Relaxed surfaces of SnAl4O8 (P-1)

Miller indices refer to the conventional cell with roughly a = 9.3 Å, b = 6.0 Å, c = 9.8 Å, alpha = 90.0°, beta = 93.2°, gamma = 80.8°. A slab's termination, or an adsorbate's site, needn't be the most stable one. Unless it was free, the lattice is the bulk crystal's, which may come from another functional.

A (10-1) slab with H2O added as an adsorbate (Al32H2O65Sn8), relaxed in r2SCAN with the first 28 atoms held:
107
Lattice="5.9928 0 0 -1.4214 13.0212 0 0 0 27.7237" pbc="T T F"
O 1.374 7.485 5.14
O 4.609 7.827 5.741
Sn 2.954 6.62 5.901
O 4.592 5.336 6.141
Al 0.079 6.622 6.068
O 1.432 5.239 6.239
O 1.518 2.323 6.944
O 4.498 2.331 6.919
Al 0.014 1.193 7.337
Al 2.996 1.183 7.322
O 0.07 12.972 7.263
O 3.079 12.987 7.298
Al 4.496 4.05 7.382
Al 1.538 4.016 7.475
O 0.221 7.408 7.731
Sn 4.565 8.61 7.702
O 0.166 9.931 7.718
O 2.961 9.934 7.719
O 2.887 7.438 7.77
Al 1.542 8.647 8.062
O -0.007 4.233 8.31
Al 0.081 11.58 8.335
O 3.044 4.286 8.369
Al 3.052 11.577 8.353
O 2.982 1.382 9.122
O 0.024 1.44 9.154
O 1.558 11.687 9.315
O 4.57 11.668 9.287
O 1.553 8.741 9.908
O 4.55 8.752 9.854
Al 4.481 1.581 9.996
Al 1.524 1.583 10.09
O 1.592 5.78 10.212
Sn -0.015 4.494 10.345
Al 3.043 4.539 10.332
O 4.449 5.832 10.339
O 4.401 3.222 10.549
O 1.607 3.261 10.538
Al 0.036 8.978 10.786
Al 3.07 8.996 10.784
O 4.496 0.133 11.081
O 1.501 0.163 11.195
Al 1.536 11.764 11.165
Al 4.581 11.779 11.159
O 0.054 10.644 11.332
O 3.064 10.663 11.34
Sn 1.552 6.326 12.141
O -0.004 7.788 12.124
O 3.096 7.808 12.131
Al 4.492 6.282 12.152
O 3.101 5.117 12.301
O -0.058 5.146 12.368
O 0.085 1.848 12.851
O 2.919 1.876 12.92
Al 1.528 0.71 13.071
Sn 4.469 0.666 13.081
O 1.508 12.206 13.094
O 4.609 12.228 13.104
O 1.544 9.351 13.887
O 4.553 9.373 13.897
O 4.521 6.83 14.029
O 1.527 6.86 14.143
Al 0.025 8.236 14.067
Al 3.071 8.251 14.061
Al 1.539 11.019 14.444
Al 4.573 11.039 14.445
O 4.411 3.734 14.678
O 1.617 3.772 14.671
O 1.569 1.164 14.882
Sn 0.04 2.502 14.872
Al 2.976 2.455 14.887
O 4.427 1.215 15.009
Al 4.496 5.41 15.133
Al 1.54 5.413 15.227
O 3.054 11.275 15.322
O 0.061 11.263 15.375
O 0.035 8.344 15.94
O 3.049 8.325 15.911
O 0.003 5.552 16.069
O 3.039 5.61 16.102
O 2.973 2.709 16.849
O 0.023 2.761 16.906
Al 1.554 8.435 16.872
Al 4.525 8.436 16.893
Al 3.071 11.371 17.171
O 1.652 10.075 17.51
O 4.447 10.084 17.513
Sn 0.055 11.408 17.529
O 1.734 12.575 17.491
O 4.397 12.607 17.48
Al 4.475 2.969 17.75
Al 1.516 2.938 17.83
Al 0.013 5.795 17.885
Al 3.025 5.806 17.901
O 1.523 7.024 17.929
O 4.532 7.039 17.964
O 1.519 4.656 18.301
O 4.499 4.664 18.282
O 4.579 1.748 18.993
Al -0.036 0.368 19.13
O 1.411 1.651 19.057
Sn 3.06 0.396 19.376
O 0.003 12.17 19.486
O 3.28 12.521 20.088
H 2.335 13.012 21.602
O 2.917 0.519 21.658
H 0.799 12.926 21.925

A (10-1) slab with H2O added as an adsorbate (Al32H2O65Sn8), relaxed in r2SCAN with the first 28 atoms held:
107
Lattice="5.9928 0 0 -1.4214 13.0212 0 0 0 27.7237" pbc="T T F"
O 1.374 7.485 5.14
O 4.609 7.827 5.741
Sn 2.954 6.62 5.901
O 4.592 5.336 6.141
Al 0.079 6.622 6.068
O 1.432 5.239 6.239
O 1.518 2.323 6.944
O 4.498 2.331 6.919
Al 0.014 1.193 7.337
Al 2.996 1.183 7.322
O 0.07 12.972 7.263
O 3.079 12.987 7.298
Al 4.496 4.05 7.382
Al 1.538 4.016 7.475
O 0.221 7.408 7.731
Sn 4.565 8.61 7.702
O 0.166 9.931 7.718
O 2.961 9.934 7.719
O 2.887 7.438 7.77
Al 1.542 8.647 8.062
O -0.007 4.233 8.31
Al 0.081 11.58 8.335
O 3.044 4.286 8.369
Al 3.052 11.577 8.353
O 2.982 1.382 9.122
O 0.024 1.44 9.154
O 1.558 11.687 9.315
O 4.57 11.668 9.287
O 1.552 8.741 9.909
O 4.551 8.751 9.856
Al 4.481 1.581 9.995
Al 1.524 1.584 10.088
O 1.591 5.781 10.219
Sn -0.015 4.495 10.344
Al 3.043 4.538 10.334
O 4.449 5.831 10.344
O 4.402 3.222 10.548
O 1.606 3.262 10.536
Al 0.036 8.974 10.79
Al 3.07 8.991 10.786
O 4.497 0.134 11.081
O 1.502 0.165 11.196
Al 1.536 11.764 11.165
Al 4.581 11.779 11.158
O 0.054 10.643 11.334
O 3.064 10.662 11.341
O -0.001 7.783 12.131
O 3.095 7.799 12.131
Sn 1.553 6.311 12.155
Al 4.49 6.269 12.161
O 3.101 5.103 12.299
O -0.059 5.137 12.372
O 0.088 1.858 12.851
O 2.922 1.885 12.919
Al 1.531 0.72 13.07
Sn 4.471 0.676 13.079
O 1.509 12.212 13.092
O 4.607 12.234 13.1
O 1.543 9.351 13.877
O 4.547 9.371 13.885
O 4.511 6.825 14.038
Al 0.023 8.238 14.054
Al 3.068 8.245 14.055
O 1.542 6.856 14.153
Al 1.535 11.019 14.432
Al 4.567 11.037 14.43
O 4.409 3.749 14.705
O 1.632 3.788 14.691
O 1.572 1.175 14.881
Sn 0.046 2.521 14.867
Al 2.98 2.462 14.897
O 4.434 1.226 15.006
Al 4.483 5.425 15.176
Al 1.565 5.425 15.268
O 3.051 11.273 15.313
O 0.054 11.262 15.364
O 3.047 8.332 15.91
O 0.034 8.361 15.916
O 0.01 5.564 16.067
O 3.044 5.631 16.181
O 0.036 2.743 16.905
O 2.978 2.703 16.863
Al 1.545 8.438 16.857
Al 4.531 8.438 16.875
Al 3.062 11.366 17.156
O 1.716 12.576 17.444
O 1.642 10.078 17.507
O 4.438 10.083 17.508
Sn 0.038 11.406 17.508
O 4.382 12.605 17.488
Al 4.491 2.978 17.742
Al 1.519 2.943 17.836
Al 0.016 5.797 17.869
O 1.478 7.054 17.939
Al 3.023 5.806 18.047
O 4.59 7.076 17.978
O 1.491 4.654 18.304
O 4.536 4.665 18.274
O 4.593 1.754 18.984
Al 5.945 0.37 19.147
O 1.429 1.655 19.081
Sn 3.07 0.377 19.308
O -0.004 12.183 19.477
O 3.04 6.332 19.975
H 3.785 6.954 19.974
H 2.248 6.879 20.069
O 3.225 12.524 20.074

A (10-1) slab with H2O added as an adsorbate (Al32H2O65Sn8), relaxed in r2SCAN with the first 28 atoms held:
107
Lattice="5.9928 0 0 -1.4214 13.0212 0 0 0 27.7237" pbc="T T F"
O 1.374 7.485 5.14
O 4.609 7.827 5.741
Sn 2.954 6.62 5.901
O 4.592 5.336 6.141
Al 0.079 6.622 6.068
O 1.432 5.239 6.239
O 1.518 2.323 6.944
O 4.498 2.331 6.919
Al 0.014 1.193 7.337
Al 2.996 1.183 7.322
O 0.07 12.972 7.263
O 3.079 12.987 7.298
Al 4.496 4.05 7.382
Al 1.538 4.016 7.475
O 0.221 7.408 7.731
Sn 4.565 8.61 7.702
O 0.166 9.931 7.718
O 2.961 9.934 7.719
O 2.887 7.438 7.77
Al 1.542 8.647 8.062
O -0.007 4.233 8.31
Al 0.081 11.58 8.335
O 3.044 4.286 8.369
Al 3.052 11.577 8.353
O 2.982 1.382 9.122
O 0.024 1.44 9.154
O 1.558 11.687 9.315
O 4.57 11.668 9.287
O 1.553 8.741 9.909
O 4.549 8.751 9.856
Al 4.481 1.581 9.995
Al 1.524 1.584 10.088
O 1.592 5.781 10.219
Sn -0.015 4.494 10.345
Al 3.043 4.54 10.334
O 4.449 5.831 10.344
O 4.402 3.222 10.548
O 1.607 3.261 10.537
Al 0.036 8.974 10.789
Al 3.069 8.991 10.787
O 4.496 0.135 11.081
O 1.503 0.166 11.196
Al 1.536 11.764 11.165
Al 4.581 11.779 11.159
O 0.054 10.643 11.332
O 3.063 10.662 11.342
O -0.004 7.78 12.125
O 3.093 7.801 12.138
Sn 1.551 6.312 12.155
Al 4.493 6.271 12.162
O 3.102 5.108 12.303
O -0.059 5.133 12.37
O 0.089 1.855 12.855
O 2.922 1.887 12.924
Al 1.532 0.719 13.071
Sn 4.471 0.675 13.08
O 1.508 12.213 13.092
O 4.607 12.232 13.099
O 1.537 9.351 13.879
O 4.552 9.37 13.887
O 4.53 6.826 14.039
Al 0.022 8.229 14.064
Al 3.068 8.252 14.051
O 1.513 6.856 14.153
Al 1.534 11.019 14.433
Al 4.568 11.036 14.43
O 4.423 3.748 14.706
O 1.614 3.787 14.693
O 1.574 1.169 14.883
Sn 0.045 2.507 14.879
Al 2.98 2.465 14.894
O 4.432 1.221 15.009
Al 4.516 5.424 15.175
Al 1.52 5.424 15.267
O 3.051 11.273 15.312
O 0.054 11.263 15.365
O 3.045 8.342 15.892
O 0.032 8.353 15.942
O 0.003 5.577 16.147
O 3.037 5.628 16.1
O 2.981 2.692 16.849
O 0.039 2.756 16.919
Al 1.558 8.44 16.862
Al 4.514 8.439 16.879
Al 3.063 11.369 17.156
O 1.717 12.579 17.445
O 1.643 10.082 17.507
O 4.438 10.086 17.508
Sn 0.039 11.409 17.506
O 4.383 12.609 17.487
Al 4.483 2.979 17.743
Al 1.533 2.944 17.836
Al 3.025 5.807 17.886
O 1.567 7.058 17.948
Al 0.016 5.799 18.037
O 4.479 7.074 17.981
O 1.559 4.655 18.302
O 4.473 4.664 18.278
O 4.592 1.754 18.984
Al 5.946 0.373 19.147
O 1.433 1.656 19.08
Sn 3.071 0.375 19.311
O -0.003 12.183 19.477
O 0.015 6.286 19.984
H -0.726 6.911 20.017
H 0.81 6.831 20.076
O 3.229 12.526 20.077

A (10-1) slab with H2O added as an adsorbate (Al32H2O65Sn8), relaxed in r2SCAN with the first 28 atoms held:
107
Lattice="5.9928 0 0 -1.4214 13.0212 0 0 0 27.7237" pbc="T T F"
O 1.374 7.485 5.14
O 4.609 7.827 5.741
Sn 2.954 6.62 5.901
O 4.592 5.336 6.141
Al 0.079 6.622 6.068
O 1.432 5.239 6.239
O 1.518 2.323 6.944
O 4.498 2.331 6.919
Al 0.014 1.193 7.337
Al 2.996 1.183 7.322
O 0.07 12.972 7.263
O 3.079 12.987 7.298
Al 4.496 4.05 7.382
Al 1.538 4.016 7.475
O 0.221 7.408 7.731
Sn 4.565 8.61 7.702
O 0.166 9.931 7.718
O 2.961 9.934 7.719
O 2.887 7.438 7.77
Al 1.542 8.647 8.062
O -0.007 4.233 8.31
Al 0.081 11.58 8.335
O 3.044 4.286 8.369
Al 3.052 11.577 8.353
O 2.982 1.382 9.122
O 0.024 1.44 9.154
O 1.558 11.687 9.315
O 4.57 11.668 9.287
O 1.553 8.74 9.908
O 4.551 8.752 9.854
Al 4.481 1.582 9.996
Al 1.524 1.583 10.09
O 1.592 5.782 10.213
Sn -0.015 4.495 10.346
Al 3.043 4.54 10.332
O 4.449 5.833 10.339
O 4.401 3.223 10.549
O 1.606 3.262 10.537
Al 0.036 8.977 10.786
Al 3.071 8.995 10.784
O 4.496 0.131 11.078
O 1.5 0.16 11.194
Al 1.536 11.762 11.164
Al 4.582 11.777 11.159
O 0.054 10.643 11.331
O 3.064 10.663 11.34
Sn 1.552 6.329 12.143
O -0.004 7.79 12.126
O 3.098 7.809 12.133
Al 4.492 6.284 12.152
O 3.101 5.119 12.301
O -0.057 5.148 12.369
O 0.081 1.847 12.842
O 2.914 1.873 12.912
Al 1.524 0.708 13.068
Sn 4.465 0.664 13.077
O 1.509 12.202 13.092
O 4.61 12.229 13.108
O 1.548 9.348 13.89
O 4.556 9.379 13.905
O 4.521 6.833 14.03
O 1.526 6.861 14.146
Al 0.025 8.238 14.072
Al 3.076 8.252 14.065
Al 1.544 11.016 14.441
Al 4.576 11.046 14.458
O 4.406 3.737 14.658
O 1.613 3.774 14.67
O 1.564 1.169 14.876
Sn 0.031 2.506 14.857
Al 2.973 2.458 14.876
O 4.421 1.216 15.001
Al 4.493 5.409 15.13
Al 1.537 5.414 15.227
O 3.051 11.278 15.331
O 0.074 11.265 15.378
O 0.036 8.344 15.945
O 3.056 8.323 15.917
O -0.001 5.548 16.068
O 3.038 5.606 16.101
O 2.977 2.708 16.836
O 0.005 2.762 16.89
Al 1.558 8.43 16.872
Al 4.529 8.438 16.905
Al 3.078 11.379 17.182
O 4.424 12.613 17.397
O 1.661 10.07 17.508
O 4.458 10.089 17.532
Sn 0.081 11.413 17.531
O 1.76 12.573 17.607
Al 4.469 2.932 17.762
Al 1.51 2.95 17.788
Al 0.009 5.785 17.884
Al 3.025 5.795 17.9
O 1.524 7.02 17.93
O 4.532 7.026 17.966
O 4.494 4.638 18.288
O 1.516 4.655 18.287
Al -0.006 0.411 18.997
O 4.584 1.647 18.964
O 1.368 1.674 18.997
Sn 2.984 0.435 19.53
O -0.06 12.184 19.474
O 3.321 12.347 19.896
H 3.489 11.95 20.754
O 2.999 0.886 21.45
H 2.17 1.271 21.745

A (10-1) slab with NH3 added as an adsorbate (Al32H3NO64Sn8), relaxed in r2SCAN with the first 28 atoms held:
108
Lattice="5.9928 0 0 -1.4214 13.0212 0 0 0 27.7237" pbc="T T F"
O 1.374 7.485 5.14
O 4.609 7.827 5.741
Sn 2.954 6.62 5.901
O 4.592 5.336 6.141
Al 0.079 6.622 6.068
O 1.432 5.239 6.239
O 1.518 2.323 6.944
O 4.498 2.331 6.919
Al 0.014 1.193 7.337
Al 2.996 1.183 7.322
O 0.07 12.972 7.263
O 3.079 12.987 7.298
Al 4.496 4.05 7.382
Al 1.538 4.016 7.475
O 0.221 7.408 7.731
Sn 4.565 8.61 7.702
O 0.166 9.931 7.718
O 2.961 9.934 7.719
O 2.887 7.438 7.77
Al 1.542 8.647 8.062
O -0.007 4.233 8.31
Al 0.081 11.58 8.335
O 3.044 4.286 8.369
Al 3.052 11.577 8.353
O 2.982 1.382 9.122
O 0.024 1.44 9.154
O 1.558 11.687 9.315
O 4.57 11.668 9.287
O 1.553 8.741 9.908
O 4.55 8.752 9.854
Al 4.481 1.581 9.996
Al 1.524 1.583 10.09
O 1.592 5.781 10.211
Sn -0.015 4.494 10.345
Al 3.043 4.539 10.331
O 4.449 5.832 10.338
O 4.401 3.223 10.549
O 1.606 3.262 10.538
Al 0.036 8.979 10.786
Al 3.071 8.996 10.783
O 4.496 0.132 11.08
O 1.501 0.162 11.195
Al 1.536 11.763 11.165
Al 4.582 11.779 11.159
O 0.054 10.644 11.332
O 3.064 10.664 11.341
Sn 1.552 6.328 12.14
O -0.004 7.79 12.124
O 3.097 7.809 12.132
Al 4.492 6.284 12.151
O 3.101 5.119 12.301
O -0.057 5.147 12.368
O 0.082 1.847 12.849
O 2.916 1.875 12.917
Al 1.526 0.709 13.071
Sn 4.467 0.665 13.08
O 1.509 12.204 13.094
O 4.609 12.228 13.105
O 1.546 9.351 13.89
O 4.554 9.374 13.9
O 4.521 6.831 14.028
O 1.526 6.86 14.143
Al 0.026 8.237 14.068
Al 3.073 8.252 14.062
Al 1.542 11.019 14.446
Al 4.575 11.042 14.45
O 4.409 3.734 14.671
O 1.614 3.772 14.665
O 1.567 1.165 14.881
Sn 0.036 2.502 14.868
Al 2.973 2.456 14.883
O 4.424 1.215 15.007
Al 4.494 5.409 15.128
Al 1.537 5.411 15.222
O 3.056 11.276 15.327
O 0.065 11.263 15.378
O 0.037 8.341 15.942
O 3.051 8.322 15.914
O 0.001 5.548 16.067
O 3.037 5.607 16.098
O 2.968 2.714 16.842
O 0.015 2.765 16.902
Al 1.556 8.435 16.873
Al 4.527 8.439 16.896
Al 3.076 11.375 17.178
O 1.656 10.073 17.513
O 4.453 10.086 17.518
Sn 0.064 11.412 17.535
O 1.741 12.577 17.511
O 4.407 12.611 17.467
Al 4.468 2.964 17.749
Al 1.511 2.928 17.824
Al 0.011 5.792 17.879
Al 3.023 5.803 17.895
O 1.523 7.021 17.929
O 4.532 7.037 17.964
O 1.516 4.65 18.307
O 4.495 4.663 18.287
O 4.572 1.761 19.008
Al -0.037 0.366 19.117
O 1.402 1.649 19.053
Sn 3.072 0.376 19.422
O 0.003 12.163 19.492
O 3.301 12.517 20.085
N 2.684 0.864 21.624
H 1.856 0.357 21.918
H 2.587 1.844 21.857
H 3.5 0.469 22.078

A (10-1) slab with NH3 added as an adsorbate (Al32H3NO64Sn8), relaxed in r2SCAN with the first 28 atoms held:
108
Lattice="5.9928 0 0 -1.4214 13.0212 0 0 0 27.7237" pbc="T T F"
O 1.374 7.485 5.14
O 4.609 7.827 5.741
Sn 2.954 6.62 5.901
O 4.592 5.336 6.141
Al 0.079 6.622 6.068
O 1.432 5.239 6.239
O 1.518 2.323 6.944
O 4.498 2.331 6.919
Al 0.014 1.193 7.337
Al 2.996 1.183 7.322
O 0.07 12.972 7.263
O 3.079 12.987 7.298
Al 4.496 4.05 7.382
Al 1.538 4.016 7.475
O 0.221 7.408 7.731
Sn 4.565 8.61 7.702
O 0.166 9.931 7.718
O 2.961 9.934 7.719
O 2.887 7.438 7.77
Al 1.542 8.647 8.062
O -0.007 4.233 8.31
Al 0.081 11.58 8.335
O 3.044 4.286 8.369
Al 3.052 11.577 8.353
O 2.982 1.382 9.122
O 0.024 1.44 9.154
O 1.558 11.687 9.315
O 4.57 11.668 9.287
O 1.552 8.741 9.909
O 4.551 8.75 9.857
Al 4.481 1.581 9.995
Al 1.524 1.584 10.088
O 1.592 5.781 10.222
Sn -0.015 4.496 10.344
Al 3.043 4.539 10.335
O 4.449 5.832 10.345
O 4.402 3.222 10.547
O 1.606 3.262 10.536
Al 0.036 8.972 10.792
Al 3.07 8.989 10.788
O 4.497 0.134 11.08
O 1.502 0.165 11.195
Al 1.536 11.763 11.164
Al 4.581 11.778 11.157
O 0.054 10.642 11.334
O 3.063 10.661 11.341
O -0.002 7.781 12.133
O 3.094 7.797 12.134
Sn 1.553 6.308 12.159
Al 4.49 6.268 12.164
O 3.102 5.101 12.3
O -0.06 5.134 12.373
O 0.088 1.859 12.845
O 2.923 1.886 12.914
Al 1.532 0.722 13.066
Sn 4.471 0.676 13.077
O 1.508 12.213 13.091
O 4.607 12.235 13.099
O 1.542 9.353 13.876
O 4.547 9.372 13.884
O 4.511 6.825 14.042
Al 0.022 8.237 14.057
Al 3.067 8.246 14.057
O 1.544 6.857 14.158
Al 1.534 11.019 14.431
Al 4.567 11.038 14.427
O 1.633 3.793 14.69
O 4.408 3.754 14.705
O 1.571 1.179 14.875
Sn 0.046 2.528 14.856
Al 2.98 2.466 14.892
O 4.435 1.23 15.002
Al 4.481 5.429 15.186
Al 1.569 5.429 15.279
O 3.051 11.276 15.31
O 0.052 11.266 15.364
O 3.046 8.34 15.909
O 0.034 8.367 15.918
O 0.011 5.561 16.07
O 3.046 5.629 16.194
O 0.036 2.737 16.896
O 2.977 2.703 16.859
Al 1.546 8.441 16.861
Al 4.53 8.439 16.876
Al 3.061 11.366 17.151
O 1.716 12.58 17.442
O 1.642 10.085 17.507
O 4.437 10.087 17.507
Sn 0.036 11.408 17.506
O 4.378 12.608 17.494
Al 4.492 2.986 17.731
Al 1.516 2.949 17.826
Al 0.018 5.807 17.869
O 1.483 7.055 17.933
O 4.584 7.074 17.968
Al 3.026 5.843 18.073
O 1.482 4.65 18.314
O 4.547 4.662 18.286
O 4.591 1.769 18.986
Al 5.946 0.377 19.147
O 1.429 1.667 19.085
Sn 3.071 0.385 19.299
O -0.002 12.192 19.477
N 3.034 6.179 20.093
O 3.226 12.548 20.091
H 3.556 7.026 20.294
H 2.101 6.289 20.471
H 3.484 5.409 20.576

A (10-1) slab with NH3 added as an adsorbate (Al32H3NO64Sn8), relaxed in r2SCAN with the first 28 atoms held:
108
Lattice="5.9928 0 0 -1.4214 13.0212 0 0 0 27.7237" pbc="T T F"
O 1.374 7.485 5.14
O 4.609 7.827 5.741
Sn 2.954 6.62 5.901
O 4.592 5.336 6.141
Al 0.079 6.622 6.068
O 1.432 5.239 6.239
O 1.518 2.323 6.944
O 4.498 2.331 6.919
Al 0.014 1.193 7.337
Al 2.996 1.183 7.322
O 0.07 12.972 7.263
O 3.079 12.987 7.298
Al 4.496 4.05 7.382
Al 1.538 4.016 7.475
O 0.221 7.408 7.731
Sn 4.565 8.61 7.702
O 0.166 9.931 7.718
O 2.961 9.934 7.719
O 2.887 7.438 7.77
Al 1.542 8.647 8.062
O -0.007 4.233 8.31
Al 0.081 11.58 8.335
O 3.044 4.286 8.369
Al 3.052 11.577 8.353
O 2.982 1.382 9.122
O 0.024 1.44 9.154
O 1.558 11.687 9.315
O 4.57 11.668 9.287
O 1.553 8.74 9.908
O 4.551 8.752 9.854
Al 4.481 1.582 9.996
Al 1.524 1.583 10.09
O 1.592 5.782 10.213
Sn -0.015 4.495 10.346
Al 3.043 4.541 10.332
O 4.449 5.833 10.34
O 4.401 3.224 10.548
O 1.606 3.263 10.537
Al 0.036 8.978 10.786
Al 3.071 8.995 10.784
O 4.496 0.131 11.078
O 1.499 0.16 11.194
Al 1.536 11.762 11.164
Al 4.582 11.778 11.159
O 0.054 10.643 11.331
O 3.064 10.663 11.34
Sn 1.552 6.33 12.143
O -0.004 7.791 12.126
O 3.099 7.81 12.133
Al 4.492 6.285 12.152
O 3.101 5.12 12.302
O -0.057 5.149 12.369
O 0.08 1.848 12.841
O 2.913 1.873 12.91
Al 1.522 0.709 13.068
Sn 4.464 0.664 13.076
O 1.51 12.203 13.091
O 4.609 12.229 13.109
O 1.549 9.348 13.889
O 4.556 9.38 13.906
O 4.521 6.834 14.03
O 1.526 6.862 14.146
Al 0.026 8.24 14.073
Al 3.077 8.253 14.066
Al 1.546 11.016 14.44
Al 4.574 11.048 14.46
O 4.405 3.739 14.654
O 1.612 3.775 14.673
O 1.563 1.171 14.876
Sn 0.029 2.507 14.856
Al 2.973 2.459 14.876
O 4.419 1.217 15
Al 4.493 5.409 15.129
Al 1.536 5.416 15.228
O 3.05 11.278 15.334
O 0.075 11.264 15.374
O 0.037 8.346 15.948
O 3.056 8.325 15.919
O -0.003 5.549 16.069
O 3.038 5.607 16.101
O 2.982 2.711 16.837
O -0.001 2.766 16.889
Al 1.559 8.435 16.876
Al 4.529 8.444 16.906
Al 3.077 11.389 17.192
O 4.43 12.625 17.37
O 1.662 10.075 17.512
O 4.459 10.095 17.53
Sn 0.083 11.42 17.52
O 1.752 12.587 17.598
Al 1.509 2.949 17.78
Al 4.469 2.931 17.77
Al 0.009 5.787 17.883
Al 3.024 5.796 17.899
O 1.524 7.023 17.932
O 4.532 7.029 17.966
O 4.493 4.64 18.297
O 1.515 4.654 18.286
Al -0.005 0.407 18.973
O 1.362 1.666 18.974
O 4.588 1.656 18.991
Sn 2.978 0.423 19.542
O -0.067 12.179 19.471
O 3.32 12.284 19.802
H 3.478 11.881 20.659
N 2.985 0.788 21.548
H 3.398 1.69 21.756
H 2.044 0.808 21.924

A (10-1) slab with NH3 added as an adsorbate (Al32H3NO64Sn8), relaxed in r2SCAN with the first 28 atoms held:
108
Lattice="5.9928 0 0 -1.4214 13.0212 0 0 0 27.7237" pbc="T T F"
O 1.374 7.485 5.14
O 4.609 7.827 5.741
Sn 2.954 6.62 5.901
O 4.592 5.336 6.141
Al 0.079 6.622 6.068
O 1.432 5.239 6.239
O 1.518 2.323 6.944
O 4.498 2.331 6.919
Al 0.014 1.193 7.337
Al 2.996 1.183 7.322
O 0.07 12.972 7.263
O 3.079 12.987 7.298
Al 4.496 4.05 7.382
Al 1.538 4.016 7.475
O 0.221 7.408 7.731
Sn 4.565 8.61 7.702
O 0.166 9.931 7.718
O 2.961 9.934 7.719
O 2.887 7.438 7.77
Al 1.542 8.647 8.062
O -0.007 4.233 8.31
Al 0.081 11.58 8.335
O 3.044 4.286 8.369
Al 3.052 11.577 8.353
O 2.982 1.382 9.122
O 0.024 1.44 9.154
O 1.558 11.687 9.315
O 4.57 11.668 9.287
O 1.553 8.74 9.908
O 4.551 8.751 9.853
Al 4.481 1.582 9.996
Al 1.524 1.583 10.09
O 1.592 5.782 10.213
Sn -0.015 4.495 10.346
Al 3.043 4.54 10.332
O 4.449 5.833 10.339
O 4.401 3.224 10.549
O 1.606 3.263 10.537
Al 0.036 8.977 10.786
Al 3.071 8.995 10.784
O 4.496 0.13 11.078
O 1.499 0.16 11.193
Al 1.536 11.761 11.164
Al 4.582 11.777 11.159
O 0.054 10.643 11.331
O 3.065 10.663 11.34
Sn 1.552 6.329 12.143
O -0.004 7.79 12.126
O 3.099 7.809 12.133
Al 4.492 6.284 12.152
O 3.101 5.119 12.302
O -0.057 5.148 12.368
O 0.08 1.847 12.84
O 2.914 1.873 12.909
Al 1.523 0.708 13.068
Sn 4.465 0.664 13.076
O 1.51 12.202 13.091
O 4.609 12.229 13.109
O 1.549 9.347 13.889
O 4.556 9.379 13.906
O 4.521 6.834 14.03
O 1.526 6.861 14.146
Al 0.026 8.239 14.072
Al 3.077 8.253 14.066
Al 1.546 11.015 14.44
Al 4.575 11.048 14.46
O 4.405 3.739 14.653
O 1.612 3.775 14.671
O 1.564 1.171 14.875
Sn 0.03 2.506 14.856
Al 2.973 2.459 14.874
O 4.419 1.217 14.999
Al 4.493 5.408 15.128
Al 1.536 5.415 15.227
O 3.05 11.278 15.333
O 0.075 11.263 15.375
O 0.037 8.345 15.947
O 3.057 8.323 15.918
O -0.002 5.548 16.068
O 3.038 5.605 16.1
O 2.981 2.711 16.835
O 0 2.766 16.887
Al 1.559 8.432 16.874
Al 4.529 8.441 16.907
Al 3.079 11.386 17.19
O 4.432 12.621 17.37
O 1.663 10.073 17.511
O 4.459 10.092 17.533
Sn 0.084 11.417 17.523
O 1.757 12.581 17.611
Al 1.51 2.947 17.781
Al 4.468 2.928 17.769
Al 0.009 5.784 17.883
Al 3.024 5.794 17.899
O 1.524 7.02 17.931
O 4.532 7.026 17.966
O 4.493 4.637 18.296
O 1.515 4.653 18.287
Al -0.005 0.408 18.971
O 1.361 1.664 18.974
O 4.588 1.651 18.985
O -0.069 12.176 19.47
Sn 2.976 0.422 19.552
O 3.327 12.307 19.83
H 3.518 11.847 20.649
N 2.962 0.817 21.553
H 3.556 1.615 21.753
H 2.035 1.07 21.878
